Relaxed structures from a DFT study of C on N's site in InAl7N8 (Cm)

They can include metastable forms and reference structures, such as a clean host or a free molecule. Learned potentials proposed many of the starting structures, and made any amorphous part.

A periodic cell (Al56CIn8N63, atomic moments summing to 0.6 μB), relaxed in r2SCAN:
128
Lattice="-10.1702 -6.3149 -0.003 10.1702 -6.3149 0.003 0.0301 -6.3149 10.9582" pbc="T T T"
In -0.002 -12.63 0.025
In -5.08 -9.466 0
N -2.97 -9.462 -0.002
Al -0.019 -9.462 0.033
N 1.932 -9.472 0.031
N -8.06 -6.315 0.011
Al -5.111 -6.315 0.038
N -3.158 -6.315 0.021
In 0.014 -6.315 0.004
N 2.124 -6.315 0.013
Al 5.066 -6.315 0.039
N 7.018 -6.315 0.029
In -5.079 -3.164 0
N -2.97 -3.168 -0.002
Al -0.019 -3.168 0.033
N 1.932 -3.158 0.03
Al -2.538 -11.039 0.942
Al 7.633 -7.906 0.945
Al 2.541 -11.054 0.962
N -0.664 -10.915 1.005
N -0.659 -8.001 1.018
Al -7.629 -7.891 0.959
Al -2.539 -7.89 0.956
Al 2.549 -7.893 0.959
N -5.751 -7.779 1.017
N 4.425 -7.782 1.012
N -5.752 -4.851 1.017
N 4.425 -4.848 1.012
Al -2.539 -4.74 0.956
Al 2.549 -4.736 0.959
N -0.658 -4.629 1.018
N -0.663 -1.715 1.005
N -3.194 -11.049 2.743
N 6.977 -7.896 2.747
Al 5.067 -11.076 2.762
Al -0.036 -10.957 2.756
N 1.895 -11.025 2.771
N -8.273 -7.921 2.766
Al -5.103 -7.869 2.759
N -3.188 -7.87 2.762
Al -0.005 -7.889 2.759
N 1.913 -7.909 2.77
Al 5.066 -7.884 2.752
N -3.189 -4.76 2.761
Al -0.004 -4.741 2.758
N 1.913 -4.721 2.77
Al 5.066 -4.745 2.752
Al -0.034 -1.674 2.756
N -0.721 -9.416 3.534
N -5.815 -6.315 3.527
N 4.386 -6.315 3.524
N -0.72 -3.214 3.534
Al -2.539 -12.629 3.584
C -0.513 -12.631 3.71
Al 2.457 -12.631 3.674
Al -7.576 -9.474 3.662
N -5.657 -9.47 3.667
Al -2.603 -9.46 3.652
Al 2.593 -9.471 3.665
N 4.513 -9.474 3.67
Al 7.568 -9.485 3.654
Al -2.494 -6.315 3.654
N -0.572 -6.315 3.671
Al 2.495 -6.315 3.659
N -2.915 -12.63 5.448
In 0.024 -15.779 5.481
In -5.046 -12.63 5.47
N -8.031 -9.472 5.492
Al -5.081 -9.475 5.517
N -3.132 -9.476 5.505
In 0.024 -9.482 5.482
N 2.139 -9.473 5.495
Al 5.089 -9.469 5.519
N 7.039 -9.469 5.507
In -5.069 -6.315 5.476
N -2.952 -6.315 5.486
Al -0.005 -6.314 5.521
N 1.951 -6.315 5.51
Al 0.063 -12.63 5.592
N 2.001 -12.63 5.553
Al -2.494 -14.206 6.427
Al -7.602 -11.051 6.437
Al -2.495 -11.053 6.427
Al 7.656 -11.053 6.438
Al -2.514 -7.891 6.435
Al 2.568 -7.893 6.44
Al 2.588 -14.218 6.455
N -0.623 -14.103 6.53
N -0.624 -11.157 6.531
Al 2.588 -11.041 6.455
N -5.718 -10.945 6.489
N 4.463 -10.93 6.502
N -5.708 -8.014 6.5
N 4.452 -8 6.492
N -0.636 -7.781 6.499
N -0.636 -4.848 6.499
N -3.155 -14.221 8.231
N -8.24 -11.07 8.245
Al -5.07 -11.037 8.234
N -3.154 -11.038 8.232
Al 5.108 -11.031 8.242
N 7.021 -11.032 8.248
Al -5.063 -7.913 8.24
N -3.15 -7.912 8.245
Al 0.013 -7.874 8.242
N 1.93 -7.875 8.248
Al 5.1 -7.907 8.237
Al 0.013 -4.755 8.242
Al 0.024 -14.195 8.259
N 1.938 -14.193 8.259
Al 0.024 -11.064 8.259
N 1.938 -11.066 8.259
N -0.684 -12.63 9.013
N -5.769 -9.476 9.001
N 4.402 -9.469 9.004
N -0.682 -6.315 9.016
Al -2.47 -15.782 9.129
Al 2.514 -15.792 9.139
Al -7.562 -12.63 9.139
N -5.64 -12.629 9.144
Al -2.574 -12.63 9.129
Al 2.621 -12.63 9.142
N 4.541 -12.629 9.147
Al 7.601 -12.63 9.136
Al -2.469 -9.477 9.128
Al 2.514 -9.468 9.139
N -0.549 -15.788 9.15
N -0.549 -9.471 9.15

A periodic cell (Al56CIn8N63, charge +2, atomic moments summing to 0.5 μB), relaxed in r2SCAN:
128
Lattice="-10.1702 -6.3149 -0.003 10.1702 -6.3149 0.003 0.0301 -6.3149 10.9582" pbc="T T T"
In 0.002 -12.63 0.011
N -8.064 -6.315 0.017
Al -5.113 -6.314 0.042
N -3.159 -6.315 0.016
In 0 -6.315 0.042
N 2.107 -6.315 0.025
Al 5.045 -6.314 0.027
N 7.004 -6.315 0.015
Al -0.029 -9.477 0.054
N 1.917 -9.492 0.051
Al -0.029 -3.152 0.053
N 1.917 -3.138 0.051
Al -2.573 -11.019 0.887
Al 7.598 -7.925 0.89
Al 2.534 -11.065 0.974
N -0.697 -10.952 1.042
N -0.66 -8.018 1.044
Al -7.637 -7.879 0.971
Al -2.54 -7.886 0.952
Al 2.528 -7.899 0.953
N -5.762 -7.775 1.03
N 4.396 -7.79 0.984
N -5.762 -4.854 1.03
N 4.396 -4.839 0.983
Al -2.54 -4.743 0.952
Al 2.528 -4.73 0.954
N -0.66 -4.612 1.044
N -0.697 -1.677 1.041
N -3.265 -10.983 2.663
Al -0.037 -10.893 2.738
N 6.905 -7.961 2.666
Al 5.007 -7.932 2.713
Al 5.007 -4.697 2.713
Al -0.037 -1.737 2.737
N 1.835 -11.06 2.809
N -8.335 -7.885 2.805
Al -5.102 -7.861 2.763
N -3.19 -7.864 2.759
Al -0.005 -7.886 2.778
N 1.916 -7.917 2.782
Al -5.102 -4.769 2.763
N -3.19 -4.766 2.759
Al -0.005 -4.743 2.778
N 1.916 -4.713 2.782
Al -2.833 -12.63 3.343
N -5.819 -6.315 3.54
N 4.43 -6.315 3.499
Al -2.621 -9.451 3.641
Al 7.548 -9.493 3.644
N -0.733 -9.436 3.566
N -0.733 -3.194 3.566
Al 2.478 -12.63 3.704
Al -7.587 -9.466 3.681
N -5.676 -9.454 3.671
Al 2.583 -9.479 3.684
N 4.494 -9.491 3.673
Al -2.494 -6.315 3.656
N -0.567 -6.315 3.688
Al 2.496 -6.315 3.659
C -1.102 -12.629 4.23
N -2.488 -12.63 5.206
In 5.113 -6.314 5.448
In -10.113 -9.483 5.502
N -8.007 -9.476 5.51
Al -5.07 -9.466 5.513
N -3.121 -9.487 5.492
In 0.057 -9.462 5.506
N 2.163 -9.469 5.514
Al 5.1 -9.478 5.516
N 7.049 -9.457 5.494
In -5.057 -6.315 5.487
N -2.944 -6.315 5.483
Al 0.012 -6.314 5.535
N 1.981 -6.315 5.51
N 1.98 -12.63 5.563
Al 0.096 -12.629 5.799
Al -2.414 -14.256 6.424
Al -7.584 -11.059 6.447
Al 7.664 -11.058 6.437
Al -2.414 -11.003 6.425
Al -2.506 -7.885 6.434
Al 2.599 -14.225 6.481
N -5.672 -10.958 6.474
Al 2.599 -11.034 6.482
N 4.469 -10.928 6.503
N -5.701 -8.015 6.5
N 4.498 -7.985 6.477
Al 2.586 -7.885 6.451
N -0.628 -7.777 6.507
N -0.629 -4.852 6.507
N -0.572 -14.153 6.609
N -0.572 -11.105 6.61
Al -5.045 -14.215 8.233
N -3.133 -14.199 8.191
N -8.223 -11.072 8.247
N -3.132 -11.061 8.192
Al -5.045 -11.045 8.233
Al 5.112 -11.025 8.246
N 7.026 -11.026 8.24
Al -5.058 -7.919 8.243
N -3.144 -7.919 8.237
Al 0.027 -7.867 8.249
Al 0.027 -4.763 8.249
Al 0.053 -14.219 8.335
N 1.957 -14.199 8.284
N 1.957 -11.061 8.285
Al 0.052 -11.041 8.335
N 1.947 -7.872 8.251
N -0.659 -12.63 9.041
N -5.76 -9.492 8.992
N 4.41 -9.453 8.994
N -0.684 -6.315 9.019
Al -2.464 -15.776 9.112
Al -7.547 -12.63 9.142
N -5.623 -12.63 9.145
Al -2.547 -12.63 9.126
N 4.547 -12.63 9.141
Al 7.597 -12.63 9.12
Al -2.464 -9.484 9.112
N -0.545 -15.814 9.181
Al 2.525 -15.802 9.154
Al 2.631 -12.63 9.159
Al 2.524 -9.458 9.154
N -0.545 -9.445 9.181
N -2.949 -15.755 10.929
N -2.949 -9.504 10.929
In -5.061 -15.769 10.952
In -5.061 -9.49 10.952

A periodic cell (Al56CIn8N63, charge +5), relaxed in r2SCAN:
128
Lattice="-10.1702 -6.3149 -0.003 10.1702 -6.3149 0.003 0.0301 -6.3149 10.9582" pbc="T T T"
N -2.978 -9.468 0.012
N 1.881 -9.459 0.031
N -8.06 -6.315 0.005
Al -5.1 -6.315 0.021
N -3.164 -6.315 0.027
Al 5.039 -6.315 0.044
N 6.995 -6.315 0.039
N -2.978 -3.162 0.013
N 1.882 -3.171 0.031
Al 2.582 -11.011 0.847
Al -7.589 -7.933 0.845
Al -2.577 -11.046 0.936
Al 7.594 -7.899 0.94
N -0.692 -10.941 0.984
N -0.667 -8.011 1.03
Al -2.553 -7.887 0.954
Al 2.52 -7.878 0.951
N -5.743 -7.782 0.998
N 4.391 -7.784 1.007
N -5.743 -4.847 0.998
Al 2.52 -4.751 0.95
N 4.39 -4.846 1.007
Al -2.553 -4.743 0.954
N -0.667 -4.619 1.03
N -0.692 -1.69 0.984
Al 0.124 -10.647 2.541
Al 0.124 -1.983 2.541
N -3.234 -11.023 2.742
N 1.931 -10.978 2.688
N -8.24 -7.966 2.686
Al -5.078 -7.893 2.731
Al 5.024 -7.91 2.732
N 6.937 -7.922 2.745
Al -5.078 -4.738 2.731
Al 5.024 -4.72 2.733
N -3.189 -7.867 2.761
N 1.901 -7.908 2.775
Al -0.023 -7.844 2.767
N -3.189 -4.764 2.761
Al -0.023 -4.787 2.767
N 1.901 -4.72 2.775
Al 2.582 -12.629 3.167
N -0.723 -9.428 3.543
N -5.818 -6.315 3.505
N 4.436 -6.315 3.545
N -0.722 -3.202 3.543
Al -2.882 -12.63 3.559
C -0.802 -12.63 3.558
Al 7.547 -9.501 3.645
Al -2.624 -9.445 3.643
Al -7.546 -9.503 3.654
N -5.665 -9.458 3.663
N 4.505 -9.487 3.665
Al 2.624 -9.441 3.656
Al -2.518 -6.315 3.659
N -0.599 -6.315 3.689
Al 2.503 -6.315 3.651
N 0.231 -12.628 4.156
In -5.09 -12.629 5.523
N -2.812 -12.63 5.485
In 5.063 -12.633 5.469
N -8.056 -9.487 5.479
Al -5.084 -9.468 5.484
In 0.004 -9.456 5.49
N 2.114 -9.458 5.479
Al 5.087 -9.477 5.486
N 6.998 -9.515 5.489
N -3.173 -9.43 5.487
N -3.007 -6.315 5.481
Al -0.027 -6.315 5.521
N 1.941 -6.316 5.49
In 0.004 -3.174 5.489
Al -0.899 -12.629 5.852
Al -7.626 -11.104 6.434
Al 7.633 -11.085 6.444
Al -2.538 -7.861 6.442
Al 2.544 -7.842 6.437
Al -2.65 -14.368 6.516
N -5.73 -10.921 6.488
Al -2.652 -10.892 6.517
N 4.469 -10.936 6.506
N -5.704 -8.011 6.507
N 4.44 -8.023 6.49
N -0.66 -7.774 6.492
N -0.659 -4.856 6.491
N -0.758 -14.22 6.584
N -0.76 -11.038 6.586
Al 2.715 -14.607 6.695
Al 2.709 -10.651 6.703
N -8.261 -11.061 8.232
Al 10.152 -11.076 8.237
N -3.163 -7.908 8.249
Al -0.018 -7.869 8.234
N 1.909 -7.883 8.235
N -3.224 -14.24 8.28
Al -0.033 -14.211 8.286
N 1.882 -14.193 8.264
Al 5.12 -14.213 8.276
N 1.884 -11.065 8.261
Al -5.125 -11.025 8.263
N -3.223 -11.019 8.281
Al -0.031 -11.048 8.287
Al 5.12 -11.047 8.275
N 7.007 -11.037 8.251
Al 5.045 -7.919 8.265
N -0.724 -12.63 8.991
N -5.828 -9.451 8.994
N 4.343 -9.493 8.996
N -0.702 -6.315 9.008
N -0.581 -15.8 9.146
Al -7.579 -12.629 9.121
N -5.673 -12.629 9.14
Al -2.62 -12.63 9.145
N 4.515 -12.63 9.147
Al 7.586 -12.63 9.147
N -0.581 -9.46 9.146
Al -2.499 -15.801 9.15
Al 2.469 -15.813 9.187
Al 2.608 -12.629 9.151
Al -2.498 -9.458 9.151
Al 2.47 -9.446 9.187
In -5.05 -9.46 10.942
In 5.12 -9.485 10.945
In 0.036 -6.315 10.94
Al -0.038 -15.759 10.95
In 0.003 -12.63 10.954
N 2.113 -12.63 10.957
Al -0.037 -9.501 10.95

A periodic cell (Al56CIn8N63, charge +4, atomic moments summing to 0.6 μB), relaxed in r2SCAN:
128
Lattice="-10.1702 -6.3149 -0.003 10.1702 -6.3149 0.003 0.0301 -6.3149 10.9582" pbc="T T T"
N -2.97 -9.471 0.023
N 1.911 -9.457 0.029
Al -0.04 -9.448 0.005
Al -5.087 -6.315 0.024
N -3.148 -6.315 0.034
In -0.002 -6.315 0.013
N 2.107 -6.315 0.006
Al 5.059 -6.314 0.048
N 7.01 -6.315 0.034
N -2.97 -3.16 0.022
Al -0.04 -3.182 0.004
N 1.91 -3.173 0.029
Al -2.554 -11.052 0.939
Al 2.592 -11.024 0.87
Al -7.579 -7.92 0.867
Al 7.617 -7.893 0.942
N -0.678 -10.934 0.961
N -0.655 -8.011 1.032
Al -2.541 -7.889 0.964
Al 2.547 -7.882 0.958
N -5.727 -7.779 0.999
N 4.424 -7.782 1.02
N -5.727 -4.85 0.999
N 4.423 -4.847 1.021
Al -2.541 -4.741 0.964
Al 2.547 -4.748 0.958
N -0.655 -4.619 1.032
N -0.678 -1.696 0.961
Al 0.099 -10.759 2.565
Al 0.099 -1.872 2.565
N 1.941 -10.964 2.672
N -8.23 -7.981 2.669
Al -5.095 -7.881 2.742
Al 5.076 -7.884 2.748
Al -5.095 -4.749 2.743
Al 5.076 -4.745 2.748
N -3.164 -11.059 2.769
N -3.189 -7.868 2.773
Al -0.001 -7.865 2.767
N 1.917 -7.902 2.772
N 7.007 -7.886 2.773
N -3.189 -4.762 2.772
Al -0.001 -4.765 2.767
N 1.917 -4.728 2.772
Al 2.456 -12.63 3.317
N -0.702 -9.454 3.536
N -5.878 -6.315 3.525
N 4.43 -6.315 3.549
N -0.702 -3.176 3.536
Al -2.653 -12.63 3.617
Al -7.536 -9.503 3.635
Al 2.634 -9.441 3.638
C -0.42 -12.629 3.683
N -5.642 -9.47 3.661
Al -2.601 -9.45 3.652
N 4.528 -9.474 3.664
Al 7.569 -9.495 3.655
Al -2.502 -6.315 3.661
N -0.582 -6.315 3.682
Al 2.517 -6.315 3.65
N 0.598 -12.63 4.442
In -5.036 -12.629 5.503
N -2.794 -12.63 5.523
In 5.081 -12.63 5.464
In -10.15 -9.474 5.485
N -8.036 -9.488 5.47
Al -5.063 -9.474 5.485
In 0.02 -9.471 5.488
N 2.134 -9.456 5.473
Al 5.108 -9.47 5.487
N 7.02 -9.504 5.5
N -3.15 -9.441 5.497
N -2.99 -6.315 5.486
Al -0.009 -6.315 5.516
N 1.953 -6.315 5.491
Al -0.794 -12.63 5.809
Al -7.603 -11.105 6.426
Al 7.652 -11.078 6.446
Al -2.518 -7.866 6.443
Al 2.568 -7.839 6.429
Al -2.618 -14.342 6.525
N -5.709 -10.929 6.486
Al -2.618 -10.918 6.525
N 4.487 -10.932 6.51
N -5.684 -8.012 6.507
N 4.461 -8.015 6.489
N -0.64 -7.779 6.484
N -0.641 -4.851 6.484
N -0.744 -14.219 6.601
N -0.744 -11.041 6.601
Al 2.725 -14.607 6.694
Al 2.726 -10.652 6.694
N -8.244 -11.06 8.226
Al -0.001 -7.872 8.229
N 1.926 -7.885 8.229
Al -0.001 -4.758 8.229
N -3.206 -14.239 8.291
Al -0.017 -14.212 8.292
N 1.904 -14.193 8.265
Al 5.139 -14.214 8.277
N 1.904 -11.067 8.264
Al -5.106 -11.028 8.262
N -3.206 -11.02 8.291
Al -0.016 -11.049 8.292
Al 5.139 -11.045 8.277
N 7.028 -11.034 8.255
N -3.143 -7.911 8.252
Al 5.064 -7.917 8.266
N -0.7 -12.63 9.008
N -5.806 -9.451 8.996
N 4.364 -9.493 8.999
N -0.684 -6.315 8.997
Al -7.566 -12.63 9.12
N -5.658 -12.63 9.14
N 4.536 -12.629 9.149
Al 7.606 -12.63 9.147
Al -2.479 -15.797 9.162
N -0.561 -15.8 9.153
Al 2.49 -15.816 9.188
Al -2.599 -12.63 9.153
Al 2.628 -12.63 9.155
Al -2.479 -9.462 9.161
N -0.56 -9.459 9.152
Al 2.49 -9.444 9.188
In -5.04 -9.464 10.949
In 0.048 -6.315 10.935
N -8.018 -12.63 10.953
In 5.13 -9.48 10.953

A periodic cell (Al28CIn4N31, charge +3), relaxed in r2SCAN:
64
Lattice="-5.0701 6.3149 5.4776 5.0701 6.3149 -5.4776 -5.1002 6.3149 -5.4806" pbc="T T T"
Al 0.056 10.751 -8.36
Al -2.899 12.63 -7.67
N -0.749 9.448 -7.425
Al -2.637 9.466 -7.327
Al -2.637 15.793 -7.327
C -1.411 12.629 -6.457
N -2.614 12.629 -5.729
In -5.093 6.315 -5.479
Al -0.044 6.315 -5.451
N 1.917 6.315 -5.459
N -3.169 9.497 -5.467
In 0.023 9.475 -5.477
N 2.119 9.505 -5.494
N -3.169 15.763 -5.467
Al -2.549 7.877 -4.576
Al 2.518 7.925 -4.594
N -0.699 7.789 -4.505
N -5.773 8.022 -4.498
Al -2.466 10.943 -4.456
N -5.703 10.969 -4.475
N -5.703 14.29 -4.475
Al -2.466 14.316 -4.456
N -5.773 17.237 -4.498
N -0.634 11.094 -4.355
Al -5.014 8.194 -2.883
Al -0.087 4.705 -2.778
N 1.812 4.666 -2.828
Al -0.087 7.924 -2.778
N 1.812 7.964 -2.828
N -3.2 4.731 -2.727
N -3.2 7.899 -2.727
N -3.187 11.036 -2.721
Al -5.096 11.082 -2.714
Al -5.096 14.177 -2.714
N -3.187 14.223 -2.721
Al 0.019 11.048 -2.641
N -0.692 6.315 -1.995
N -5.819 9.496 -1.948
N -0.705 12.63 -1.943
Al -2.491 3.152 -1.816
N -0.593 3.171 -1.801
Al -2.61 6.315 -1.82
Al -2.491 9.478 -1.816
N -0.593 9.459 -1.801
Al -7.579 12.63 -1.83
N -5.665 12.63 -1.811
Al -2.587 12.63 -1.825
Al -0.015 3.192 0.004
N -3.148 6.315 0.036
In 0.001 6.315 -0.048
N -2.951 9.439 -0.017
Al -0.015 9.438 0.004
In -5.047 9.47 0.001
N -8.073 12.63 -0.014
Al -5.019 6.315 0.362
Al -2.552 11.019 0.884
Al -7.62 11.068 0.902
Al -2.511 4.735 0.962
Al -2.511 7.895 0.962
N -5.769 11.156 0.972
N -5.704 7.85 1.122
N -3.147 4.759 2.766
Al -5.052 7.896 2.836
N -3.147 7.87 2.766

A periodic cell (Al28CIn4N31, charge +5), relaxed in r2SCAN:
64
Lattice="-5.0701 6.3149 5.4776 5.0701 6.3149 -5.4776 -5.1002 6.3149 -5.4806" pbc="T T T"
Al 0.241 10.972 -8.487
C -1.535 10.951 -7.684
N -0.983 9.707 -7.437
Al -2.617 15.826 -7.303
Al -2.934 9.266 -7.176
Al -2.856 12.754 -7.231
N -2.95 6.343 -5.478
N 2.118 9.498 -5.472
Al -5.073 15.781 -5.506
N -3.143 15.809 -5.456
N 1.931 6.342 -5.431
Al -0.007 6.354 -5.437
Al -5.159 9.531 -5.413
N -3.221 9.467 -5.371
In 0.032 9.521 -5.446
In -5.124 12.665 -5.406
N -2.977 12.656 -5.435
N -5.679 17.289 -4.585
N -0.652 7.829 -4.494
Al -2.515 7.89 -4.519
Al 2.533 7.908 -4.523
N -5.771 8.022 -4.481
Al -2.562 11.062 -4.484
Al -2.56 14.257 -4.511
N -5.757 10.976 -4.427
N -0.683 11.159 -4.43
N -5.747 14.395 -4.429
Al -4.952 8.305 -2.916
N -3.06 4.759 -2.712
Al -0.287 4.77 -2.716
N -3.174 7.924 -2.692
Al -0.029 7.938 -2.749
N 1.898 7.919 -2.724
Al -5.096 11.121 -2.692
N -3.198 11.054 -2.691
Al -0.025 11.061 -2.666
Al -5.093 14.175 -2.745
N -3.215 14.289 -2.687
N 2.226 4.711 -2.574
N -0.751 12.643 -1.969
N -0.655 6.365 -1.927
N -5.803 9.54 -1.934
Al -2.479 3.15 -1.788
N -0.521 3.181 -1.8
Al -2.57 6.377 -1.786
Al -2.475 9.519 -1.802
N -0.582 9.471 -1.817
Al -7.59 12.608 -1.83
N -5.675 12.695 -1.793
Al -2.622 12.652 -1.817
In 0.061 0.08 -0.068
N -3.137 6.342 0.043
In -5.03 9.486 -0.006
N -2.939 9.499 0.028
Al -4.953 6.338 0.45
Al -2.439 11.092 0.8
Al -7.553 11.077 0.868
Al -2.519 4.736 0.994
N -5.76 7.839 1.028
Al -2.514 7.951 0.981
N -5.685 11.187 1
N -3.231 7.815 2.746
N -3.186 4.762 2.77
Al -5.134 7.871 2.771

A periodic cell (Al28CIn4N31, charge +5), relaxed in r2SCAN:
64
Lattice="-5.0701 6.3149 5.4776 5.0701 6.3149 -5.4776 -5.1002 6.3149 -5.4806" pbc="T T T"
Al 0.11 10.651 -8.394
N -0.769 9.433 -7.417
Al -2.655 9.444 -7.319
Al 2.572 9.39 -7.29
Al -3.137 12.541 -7.266
Al -2.777 15.934 -7.163
N -3.185 9.448 -5.452
In -0.022 9.498 -5.488
N 2.056 9.474 -5.489
N -2.989 12.607 -5.465
N -3.241 15.785 -5.372
In -5.137 12.613 -5.326
Al -2.463 7.88 -4.751
Al 2.401 7.835 -4.727
N -5.893 7.992 -4.585
N -0.644 7.772 -4.464
Al -2.571 11.017 -4.518
Al -2.568 14.199 -4.507
N -5.789 17.259 -4.473
N -5.768 10.883 -4.429
N -0.703 11.131 -4.425
N -5.77 14.326 -4.416
Al -0.061 4.657 -2.759
Al -6.146 8.134 -2.842
N -3.165 4.688 -2.691
N 1.848 4.694 -2.735
N -3.127 7.846 -2.688
Al -0.051 7.897 -2.739
N 2.067 7.861 -2.71
Al -5.128 11.036 -2.691
N -3.214 10.991 -2.715
Al -0.054 11.066 -2.677
Al -5.121 14.155 -2.68
N -3.215 14.197 -2.71
C -4.263 7.485 -2.47
N -0.587 6.294 -1.917
N -5.967 9.591 -1.865
N -0.755 12.615 -1.943
N -0.609 3.146 -1.796
N -0.564 9.443 -1.802
Al -7.613 12.624 -1.845
N -5.705 12.606 -1.806
Al -2.637 12.609 -1.838
Al -2.441 6.052 -1.661
Al -2.425 9.649 -1.713
Al -0.033 3.151 0.025
N -2.969 9.448 0.017
In -5.069 9.451 0.004
In -10.163 12.619 -0.007
N -8.065 12.606 0.003
Al -5.14 12.574 0.02
N -3.216 12.559 -0.006
N -3.119 6.276 0.069
Al -0.055 9.434 0.055
Al -4.943 6.3 0.48
Al -7.605 11.046 0.944
Al -2.53 4.649 1.021
N -5.757 7.794 1.045
Al -2.523 7.912 1.004
Al -2.567 11.044 0.962
N -5.763 11.131 1.012
N -3.244 4.769 2.772
Al -5.112 7.879 2.817
N -3.206 7.859 2.771

A periodic cell (Al28CIn4N31, charge +4, atomic moments summing to 0.6 μB), relaxed in r2SCAN:
64
Lattice="-5.0701 6.3149 5.4776 5.0701 6.3149 -5.4776 -5.1002 6.3149 -5.4806" pbc="T T T"
C -0.966 12.451 -8.856
Al 0.113 10.835 -8.178
N -0.726 9.463 -7.379
Al -2.714 12.594 -7.406
Al -2.615 9.457 -7.309
Al -2.653 15.798 -7.281
N -2.941 6.333 -5.456
N 1.858 6.308 -5.452
N -2.891 12.632 -5.529
In -5.046 12.698 -5.453
Al -0.072 6.328 -5.437
In 0.061 9.45 -5.437
N 2.194 9.423 -5.418
N -3.165 9.468 -5.435
Al -5.096 15.771 -5.448
N -3.192 15.825 -5.417
Al 2.403 7.827 -4.463
Al -2.503 7.903 -4.516
Al -2.517 11.07 -4.508
Al -2.539 14.224 -4.522
N -0.657 7.798 -4.432
N -5.705 10.942 -4.449
N -0.644 11.122 -4.429
N -5.734 14.377 -4.425
N -5.856 17.563 -4.287
N -5.924 7.395 -4.061
Al -4.935 8.218 -2.777
N -3.145 4.718 -2.667
N 1.805 4.687 -2.703
Al -0.079 4.779 -2.732
N -3.147 7.934 -2.684
Al -0.061 7.9 -2.678
N 1.826 7.905 -2.666
N -3.177 11.041 -2.712
Al 0.001 11.049 -2.678
Al -5.076 11.093 -2.694
Al -5.078 14.214 -2.689
N -3.178 14.235 -2.711
N -0.74 12.652 -2.009
N -0.721 6.328 -1.91
N -5.82 9.519 -1.938
Al -2.48 3.116 -1.787
N -0.588 3.165 -1.814
Al -2.584 6.324 -1.785
Al -2.472 9.53 -1.785
N -0.581 9.512 -1.754
Al -7.555 12.633 -1.836
N -5.663 12.648 -1.812
Al -2.634 12.64 -1.814
Al 0.11 3.441 -0.141
In -5.048 9.509 0.01
N -2.933 9.49 0.031
N -3.127 6.312 0.064
Al -4.936 6.32 0.47
Al -2.486 4.698 0.997
N -5.728 7.835 1.026
Al -2.504 7.933 0.992
Al -7.602 11.063 0.964
Al -2.679 11.075 0.972
N -5.753 11.172 1.012
N -3.163 4.763 2.779
Al -5.074 7.924 2.77
N -3.169 7.873 2.779
In -4.94 6.385 5.284

A periodic cell (Al28CIn4N31, charge +4, atomic moments summing to 0.6 μB), relaxed in r2SCAN:
64
Lattice="-5.0701 6.3149 5.4776 5.0701 6.3149 -5.4776 -5.1002 6.3149 -5.4806" pbc="T T T"
Al 0.104 10.696 -8.401
Al -3.075 12.63 -7.665
N -0.739 9.449 -7.431
Al -2.624 9.457 -7.329
Al -2.624 15.802 -7.329
C -1.58 12.63 -6.306
N -2.731 12.63 -5.684
Al -0.033 6.315 -5.455
N 1.925 6.315 -5.452
N -3.167 9.484 -5.473
In 0.034 9.467 -5.489
N 2.126 9.501 -5.491
N -3.167 15.776 -5.473
Al -2.535 7.868 -4.59
Al 2.533 7.92 -4.593
N -0.688 7.791 -4.511
N -5.761 8.015 -4.506
N -5.703 10.943 -4.467
N -5.703 14.316 -4.467
N -5.761 17.244 -4.507
Al -2.485 10.882 -4.423
N -0.649 11.108 -4.39
Al -2.485 14.377 -4.423
Al -4.966 8.248 -2.924
Al -0.087 4.68 -2.79
N 1.827 4.657 -2.822
Al -0.087 7.949 -2.79
N 1.827 7.973 -2.822
N -3.17 4.728 -2.734
N -3.17 7.902 -2.734
N -3.187 11.03 -2.708
Al -5.097 11.085 -2.707
Al -5.097 14.174 -2.707
N -3.187 14.23 -2.708
Al 0.018 11.055 -2.65
N -0.624 6.315 -1.996
N -5.809 9.495 -1.954
N -0.706 12.63 -1.956
Al -2.482 3.152 -1.806
N -0.59 3.161 -1.814
Al -2.588 6.315 -1.842
Al -2.482 9.478 -1.805
N -0.59 9.469 -1.813
Al -7.578 12.63 -1.837
N -5.664 12.63 -1.814
Al -2.586 12.63 -1.818
Al -0.011 3.181 -0.011
N -3.124 6.315 0.022
In -0.091 6.315 -0.003
N -2.945 9.444 -0.013
Al -0.011 9.448 -0.011
In -5.036 9.477 -0.012
In -10.151 12.63 -0.016
N -8.064 12.63 -0.023
Al -4.963 6.315 0.402
Al -2.537 11.024 0.884
Al -7.605 11.077 0.888
Al -2.504 4.715 0.969
Al -2.504 7.915 0.969
N -5.758 11.154 0.967
N -5.719 7.836 1.088
N -3.151 4.761 2.757
Al -5.052 7.89 2.828
N -3.151 7.869 2.757
